Relaxed structures: F-43m CdSe(110) on Fm-3m TmN(100)

4 cells of CdSe(110) on 9 of TmN(100), with [1-11] along [011]; the film is strained by +1.5% and −4.3% in the plane and +1.3% along its normal. The learned potential PET-MAD placed the film on the substrate, for up to three pairs of terminations. DFT then relaxed up to 6 Å on each side of the interface, with the rest of the substrate held and the rest of the film rigid, and the same atoms of each slab alone.

The interface (44 Cd, 90 N, 44 Se and 90 Tm atoms), relaxed in r2SCAN+rVV10:
268
Lattice="-10.1324 0 0 -3.3775 -10.1324 0 0 0 60.48" pbc="T T F"
Tm -11.821 -8.445 6.901
Tm -8.444 -8.445 6.901
Tm -5.066 -8.445 6.901
Tm -8.444 -5.068 6.901
Tm -5.066 -5.068 6.901
Tm -1.689 -5.068 6.901
Tm -8.444 -1.691 6.901
Tm -5.066 -1.691 6.901
Tm -1.689 -1.691 6.901
N -10.136 -6.757 6.953
N -6.758 -6.757 6.953
N -3.381 -6.757 6.953
N -10.136 -3.38 6.953
N -6.758 -3.38 6.953
N -3.381 -3.38 6.953
N -6.758 -0.002 6.953
N -3.381 -0.002 6.953
N -0.003 -0.002 6.953
N -11.824 -8.443 9.304
N -8.447 -8.443 9.304
N -5.069 -8.443 9.304
Tm -10.131 -6.756 9.322
Tm -6.753 -6.756 9.322
Tm -3.376 -6.756 9.322
N -8.447 -5.066 9.304
N -5.069 -5.066 9.304
N -1.692 -5.066 9.304
Tm -10.131 -3.378 9.322
Tm -6.754 -3.378 9.322
Tm -3.376 -3.378 9.322
N -8.447 -1.688 9.304
N -5.069 -1.688 9.304
N -1.692 -1.688 9.304
Tm -10.131 -0.001 9.322
Tm -6.754 -0.001 9.322
Tm -3.376 -0.001 9.322
Tm -11.821 -8.444 11.814
Tm -8.444 -8.444 11.814
Tm -5.066 -8.444 11.814
N -10.132 -6.755 11.814
N -6.755 -6.755 11.814
N -3.378 -6.755 11.814
Tm -8.444 -5.066 11.814
Tm -5.066 -5.066 11.814
Tm -1.689 -5.066 11.814
N -10.132 -3.378 11.814
N -6.755 -3.378 11.814
N -3.378 -3.378 11.814
Tm -8.444 -1.689 11.814
Tm -5.066 -1.689 11.814
Tm -1.689 -1.689 11.814
N -6.755 0 11.814
N -3.378 0 11.814
N 0 0 11.814
N -11.821 -8.444 14.202
N -8.444 -8.444 14.202
N -5.066 -8.444 14.202
Tm -10.132 -6.755 14.202
Tm -6.755 -6.755 14.202
Tm -3.378 -6.755 14.202
N -8.444 -5.066 14.202
N -5.066 -5.066 14.202
N -1.689 -5.066 14.202
Tm -10.132 -3.378 14.202
Tm -6.755 -3.378 14.202
Tm -3.378 -3.378 14.202
N -8.444 -1.689 14.202
N -5.066 -1.689 14.202
N -1.689 -1.689 14.202
Tm -6.755 0 14.202
Tm -3.378 0 14.202
Tm 0 0 14.202
Tm -11.821 -8.444 16.59
Tm -8.444 -8.444 16.59
Tm -5.066 -8.444 16.59
N -10.132 -6.755 16.59
N -6.755 -6.755 16.59
N -3.378 -6.755 16.59
Tm -8.444 -5.066 16.59
Tm -5.066 -5.066 16.59
Tm -1.689 -5.066 16.59
N -10.132 -3.378 16.59
N -6.755 -3.378 16.59
N -3.378 -3.378 16.59
Tm -8.444 -1.689 16.59
Tm -5.066 -1.689 16.59
Tm -1.689 -1.689 16.59
N -6.755 0 16.59
N -3.378 0 16.59
N 0 0 16.59
N -11.821 -8.444 18.979
N -8.444 -8.444 18.979
N -5.066 -8.444 18.979
Tm -10.132 -6.755 18.979
Tm -6.755 -6.755 18.979
Tm -3.378 -6.755 18.979
N -8.444 -5.066 18.979
N -5.066 -5.066 18.979
N -1.689 -5.066 18.979
Tm -10.132 -3.378 18.979
Tm -6.755 -3.378 18.979
Tm -3.378 -3.378 18.979
N -8.444 -1.689 18.979
N -5.066 -1.689 18.979
N -1.689 -1.689 18.979
Tm -6.755 0 18.979
Tm -3.378 0 18.979
Tm 0 0 18.979
Tm -11.821 -8.444 21.367
Tm -8.444 -8.444 21.367
Tm -5.066 -8.444 21.367
N -10.132 -6.755 21.367
N -6.755 -6.755 21.367
N -3.378 -6.755 21.367
Tm -8.444 -5.066 21.367
Tm -5.066 -5.066 21.367
Tm -1.689 -5.066 21.367
N -10.132 -3.378 21.367
N -6.755 -3.378 21.367
N -3.378 -3.378 21.367
Tm -8.444 -1.689 21.367
Tm -5.066 -1.689 21.367
Tm -1.689 -1.689 21.367
N -6.755 0 21.367
N -3.378 0 21.367
N 0 0 21.367
N -11.821 -8.444 23.755
N -8.444 -8.444 23.755
N -5.066 -8.444 23.755
Tm -10.132 -6.755 23.755
Tm -6.755 -6.755 23.755
Tm -3.378 -6.755 23.755
N -8.444 -5.066 23.755
N -5.066 -5.066 23.755
N -1.689 -5.066 23.755
Tm -10.132 -3.378 23.755
Tm -6.755 -3.378 23.755
Tm -3.378 -3.378 23.755
N -8.444 -1.689 23.755
N -5.066 -1.689 23.755
N -1.689 -1.689 23.755
Tm -6.755 0 23.755
Tm -3.378 0 23.755
Tm 0 0 23.755
N -6.76 -10.115 26.143
Tm -8.44 -8.436 26.141
Tm -5.079 -8.44 26.134
N -6.765 -6.771 26.129
Tm -5.062 -5.069 26.136
Tm -1.689 -5.061 26.13
Tm -5.076 -1.685 26.139
Tm -1.684 -1.69 26.133
Tm -11.817 -8.45 26.157
N -10.147 -6.736 26.189
N -3.364 -6.731 26.168
Tm -8.442 -5.076 26.155
N -10.135 -3.378 26.18
N -6.763 -3.36 26.17
N -3.373 -3.403 26.154
Tm -8.432 -1.675 26.151
N -10.124 -0.014 26.174
N -6.771 -0.016 26.155
N -1.762 -1.685 28.331
N -8.453 -8.468 28.408
N -11.889 -8.412 28.38
N -5.106 -5.115 28.366
N -8.47 -5.032 28.411
N -5.07 -1.673 28.426
Tm -3.374 -0.009 28.448
Tm -10.093 -10.106 28.531
Tm -3.426 -10.095 28.527
N -5.06 -8.439 28.451
Tm -10.105 -6.79 28.535
Tm -6.755 -6.758 28.52
Tm -3.401 -6.77 28.469
Tm -10.11 -3.361 28.491
Tm -6.716 -3.431 28.486
Tm -3.416 -3.316 28.516
N -8.4 -1.708 28.605
N -11.786 -5.046 28.703
Cd -1.606 -4.57 30.992
Cd -8.352 -1.645 30.969
Se -10.777 -9.289 31.329
Se -0.813 -1.871 31.253
Se -7.51 -6.793 31.382
Se -4.21 -4.168 31.357
Cd -8.314 -9.163 31.993
Cd -5.011 -6.538 31.951
Se -10.885 -5.549 33.348
Se -7.453 -2.876 33.29
Cd -8.262 -5.356 33.484
Cd -1.203 -0.759 33.537
Se -4.011 -8.249 33.594
Cd -11.514 -8.098 33.568
Cd -4.83 -2.999 33.602
Se -3.858 -0.56 33.727
Se -7.476 -6.753 35.635
Cd -11.582 -4.388 35.647
Cd -8.107 -1.829 35.636
Se -10.78 -9.403 35.73
Cd -4.849 -6.895 35.722
Se -4.076 -4.364 35.728
Cd -8.159 -9.298 35.772
Se -10.73 -1.89 35.808
Cd -11.554 -8.121 37.894
Se -4.045 -8.123 37.893
Se -10.8 -5.59 37.893
Cd -8.177 -5.588 37.894
Se -7.422 -3.057 37.893
Cd -4.799 -3.055 37.894
Se -4.045 -0.523 37.893
Cd -1.422 -0.522 37.894
Se -10.8 -9.389 40.082
Cd -8.177 -9.388 40.082
Se -7.422 -6.856 40.082
Cd -4.799 -6.854 40.082
Cd -11.554 -4.321 40.082
Se -4.045 -4.323 40.082
Cd -8.177 -1.788 40.082
Se -0.667 -1.79 40.082
Cd -11.554 -8.121 42.27
Se -4.045 -8.123 42.27
Se -10.8 -5.59 42.27
Cd -8.177 -5.588 42.27
Se -7.422 -3.057 42.27
Cd -4.799 -3.055 42.27
Se -4.045 -0.523 42.27
Cd -1.422 -0.522 42.27
Se -10.8 -9.389 44.459
Cd -8.177 -9.388 44.459
Se -7.422 -6.856 44.459
Cd -4.799 -6.854 44.459
Cd -11.554 -4.321 44.459
Se -4.045 -4.323 44.459
Cd -8.177 -1.788 44.459
Se -0.667 -1.79 44.459
Cd -11.554 -8.121 46.648
Se -4.045 -8.123 46.647
Se -10.8 -5.59 46.647
Cd -8.177 -5.588 46.648
Se -7.422 -3.057 46.647
Cd -4.799 -3.055 46.648
Se -4.045 -0.523 46.647
Cd -1.422 -0.522 46.648
Cd -8.188 -9.342 48.779
Cd -4.811 -6.809 48.779
Cd -1.433 -4.276 48.779
Cd -8.188 -1.742 48.779
Se -10.817 -9.345 48.872
Se -7.44 -6.812 48.872
Se -4.062 -4.278 48.872
Se -0.685 -1.745 48.872
Se -4.064 -8.125 50.95
Se -10.819 -5.592 50.95
Se -7.441 -3.059 50.95
Se -4.064 -0.525 50.95
Cd -11.577 -8.134 51.143
Cd -8.2 -5.601 51.143
Cd -4.822 -3.068 51.143
Cd -1.445 -0.534 51.143
Cd -8.41 -8.971 52.645
Cd -5.032 -6.438 52.645
Cd -1.655 -3.905 52.645
Cd -8.41 -1.372 52.645
Se -10.86 -9.236 53.401
Se -7.482 -6.702 53.401
Se -4.105 -4.169 53.401
Se -0.727 -1.636 53.401

The strained slab of F-43m CdSe(110) alone (44 Cd and 44 Se atoms), relaxed in r2SCAN+rVV10:
88
Lattice="-10.1324 0 0 -3.3775 -10.1324 0 0 0 35.84" pbc="T T F"
Se -10.867 -9.221 6.788
Se -7.488 -6.689 6.79
Se -4.112 -4.157 6.791
Se -0.735 -1.623 6.791
Cd -8.417 -8.958 7.548
Cd -5.039 -6.427 7.546
Cd -1.662 -3.893 7.547
Cd -8.418 -1.358 7.548
Cd -11.586 -8.12 9.048
Cd -8.208 -5.588 9.048
Cd -4.83 -3.054 9.048
Cd -1.452 -0.52 9.048
Se -4.072 -8.111 9.243
Se -10.827 -5.579 9.243
Se -7.449 -3.047 9.244
Se -4.07 -0.513 9.244
Se -10.825 -9.332 11.318
Se -7.447 -6.799 11.318
Se -4.069 -4.266 11.318
Se -0.692 -1.733 11.318
Cd -8.196 -9.329 11.412
Cd -4.818 -6.795 11.412
Cd -1.441 -4.262 11.411
Cd -8.196 -1.729 11.412
Cd -11.562 -8.11 13.544
Se -4.052 -8.112 13.543
Se -10.807 -5.579 13.543
Cd -8.184 -5.577 13.544
Se -7.429 -3.046 13.543
Cd -4.807 -3.044 13.544
Se -4.052 -0.512 13.543
Cd -1.429 -0.511 13.544
Se -10.807 -9.378 15.732
Cd -8.184 -9.377 15.732
Se -7.429 -6.845 15.732
Cd -4.807 -6.843 15.732
Cd -11.562 -4.31 15.732
Se -4.052 -4.312 15.732
Cd -8.184 -1.777 15.732
Se -0.674 -1.779 15.732
Cd -11.562 -8.11 17.921
Se -4.052 -8.112 17.92
Se -10.807 -5.579 17.92
Cd -8.184 -5.577 17.921
Se -7.429 -3.046 17.92
Cd -4.807 -3.044 17.921
Se -4.052 -0.512 17.92
Cd -1.429 -0.511 17.921
Se -10.807 -9.378 20.109
Cd -8.184 -9.377 20.109
Se -7.429 -6.845 20.109
Cd -4.807 -6.843 20.109
Cd -11.562 -4.31 20.109
Se -4.052 -4.312 20.109
Cd -8.184 -1.777 20.109
Se -0.674 -1.779 20.109
Cd -11.562 -8.11 22.298
Se -4.052 -8.112 22.297
Se -10.807 -5.579 22.297
Cd -8.184 -5.577 22.298
Se -7.429 -3.046 22.297
Cd -4.807 -3.044 22.298
Se -4.052 -0.512 22.297
Cd -1.429 -0.511 22.298
Cd -8.195 -9.331 24.429
Cd -4.818 -6.798 24.429
Cd -1.441 -4.264 24.429
Cd -8.195 -1.731 24.429
Se -10.824 -9.334 24.522
Se -7.447 -6.801 24.522
Se -4.069 -4.267 24.522
Se -0.692 -1.734 24.522
Se -4.071 -8.114 26.6
Se -10.826 -5.581 26.6
Se -7.448 -3.048 26.6
Se -4.071 -0.514 26.6
Cd -11.585 -8.123 26.793
Cd -8.207 -5.59 26.793
Cd -4.83 -3.057 26.793
Cd -1.452 -0.523 26.793
Cd -8.417 -8.96 28.295
Cd -5.039 -6.427 28.295
Cd -1.662 -3.894 28.295
Cd -8.417 -1.361 28.295
Se -10.867 -9.225 29.052
Se -7.489 -6.691 29.052
Se -4.112 -4.158 29.052
Se -0.735 -1.625 29.052
